Relaxed structures: Pm-3m TbHg(100) on Pm-3m HoHg(100)

1 cell of TbHg(100) on 1 of HoHg(100), with [001] along [010]; the film is strained by −0.9% and −0.9% in the plane and +1.2% along its normal. The learned potential PET-MAD placed the film on the substrate, for up to three pairs of terminations. DFT then relaxed up to 6 Å on each side of the interface, with the rest of the substrate held and the rest of the film rigid, and the same atoms of each slab alone.

The interface (8 Hg, 4 Ho and 4 Tb atoms), relaxed in r2SCAN+rVV10:
16
Lattice="3.66 0 0 0 3.66 0 0 0 40.96" pbc="T T F"
Hg 1.829 1.824 6.619
Ho 0 3.655 8.301
Hg 1.834 1.836 10.184
Ho 0 0 12.065
Hg 1.83 1.83 13.895
Ho 3.659 3.659 15.744
Hg 1.829 1.831 17.607
Ho 3.658 0 19.473
Hg 1.827 1.831 21.33
Tb 3.657 0 23.221
Hg 1.826 1.831 25.079
Tb 3.656 3.659 26.999
Hg 1.826 1.829 28.868
Tb 3.656 3.655 30.696
Hg 1.826 1.832 32.683
Tb 3.657 3.655 34.388

The slab of Pm-3m HoHg(100) alone (4 Hg and 4 Ho atoms), relaxed in r2SCAN+rVV10:
8
Lattice="3.66 0 0 0 3.66 0 0 0 25.92" pbc="T T F"
Hg 1.829 1.824 6.549
Ho 0 3.655 8.232
Hg 1.834 1.836 10.115
Ho 0 0 11.995
Hg 1.83 1.83 13.825
Ho 3.659 0 15.655
Hg 1.826 1.833 17.604
Ho 3.656 0.001 19.262

The strained slab of Pm-3m TbHg(100) alone (4 Hg and 4 Tb atoms), relaxed in r2SCAN+rVV10:
8
Lattice="3.66 0 0 0 3.66 0 0 0 25.92" pbc="T T F"
Hg 1.825 1.825 6.466
Tb 3.655 3.655 8.176
Hg 1.825 1.829 10.101
Tb 3.655 3.657 11.989
Hg 1.825 1.827 13.859
Tb 3.655 3.654 15.686
Hg 1.825 1.831 17.673
Tb 3.656 3.653 19.378

The interface (8 Hg, 4 Ho and 4 Tb atoms), relaxed in r2SCAN+rVV10:
16
Lattice="3.66 0 0 0 3.66 0 0 0 40.96" pbc="T T F"
Ho 0.001 3.655 6.614
Hg 1.831 1.833 8.324
Ho 0.001 3.657 10.313
Hg 1.83 1.83 12.164
Ho 0 0 13.994
Hg 1.831 1.833 15.879
Ho 0.002 0.005 17.696
Hg 1.834 1.837 19.521
Tb 0.004 0.008 21.44
Hg 1.836 1.841 23.343
Tb 0.006 0.011 25.227
Hg 1.836 1.841 27.098
Tb 0.006 0.011 28.968
Hg 1.84 1.847 30.849
Tb 0.006 0.006 32.733
Hg 1.835 1.835 34.415

The slab of Pm-3m HoHg(100) alone (4 Hg and 4 Ho atoms), relaxed in r2SCAN+rVV10:
8
Lattice="3.66 0 0 0 3.66 0 0 0 25.92" pbc="T T F"
Ho 0.001 3.655 6.545
Hg 1.831 1.833 8.255
Ho 0.001 3.657 10.245
Hg 1.83 1.83 12.095
Ho 0 0 13.925
Hg 1.83 1.834 15.801
Ho 3.658 3.659 17.684
Hg 1.826 1.828 19.375

The strained slab of Pm-3m TbHg(100) alone (4 Hg and 4 Tb atoms), relaxed in r2SCAN+rVV10:
8
Lattice="3.66 0 0 0 3.66 0 0 0 25.92" pbc="T T F"
Tb 0.007 0.015 6.525
Hg 1.837 1.849 8.232
Tb 0.006 0.013 10.212
Hg 1.835 1.844 12.065
Tb 0.005 0.014 13.934
Hg 1.84 1.85 15.816
Tb 0.005 0.009 17.699
Hg 1.835 1.837 19.382

The interface (8 Hg, 4 Ho and 4 Tb atoms), relaxed in r2SCAN+rVV10:
16
Lattice="3.66 0 0 0 3.66 0 0 0 43.2" pbc="T T F"
Hg 1.829 1.824 7.444
Ho 0 3.655 9.126
Hg 1.834 1.836 11.009
Ho 0 0 12.89
Hg 1.83 1.83 14.72
Ho 3.659 3.658 16.589
Hg 1.828 1.828 18.468
Ho 3.659 3.658 20.266
Tb 1.826 1.824 22.792
Hg 3.656 3.656 24.639
Tb 1.825 1.823 26.543
Hg 3.654 3.653 28.428
Tb 1.824 1.823 30.298
Hg 3.658 3.659 32.179
Tb 1.824 1.818 34.062
Hg 3.654 3.647 35.745
